Relaxed structures from a DFT study of gaseous O3; name: ozone

They can include metastable forms and fragments. An ion may have rearranged or come apart. Learned potentials proposed many of the starting structures.

The neutral form of the molecule with SMILES [O-][O+]=O (3 O atoms, singlet), relaxed in ωB97X-D3(BJ):
3
pbc="F F F"
O 1.073 -0.225 0.022
O 0 0.449 -0.028
O -1.073 -0.225 0.006

The cation of the molecule with SMILES [O-][O+]=O (3 O atoms, charge +1, doublet), relaxed in ωB97X-D3(BJ):
3
pbc="F F F"
O 1.253 -0.093 0.016
O 0.321 0.551 -0.018
O -1.574 -0.458 0.002

The anion of the molecule with SMILES [O-][O+]=O (3 O atoms, charge -1, doublet), relaxed in ωB97X-D3(BJ):
3
pbc="F F F"
O 1.122 -0.235 0.036
O 0 0.472 -0.057
O -1.122 -0.238 0.021
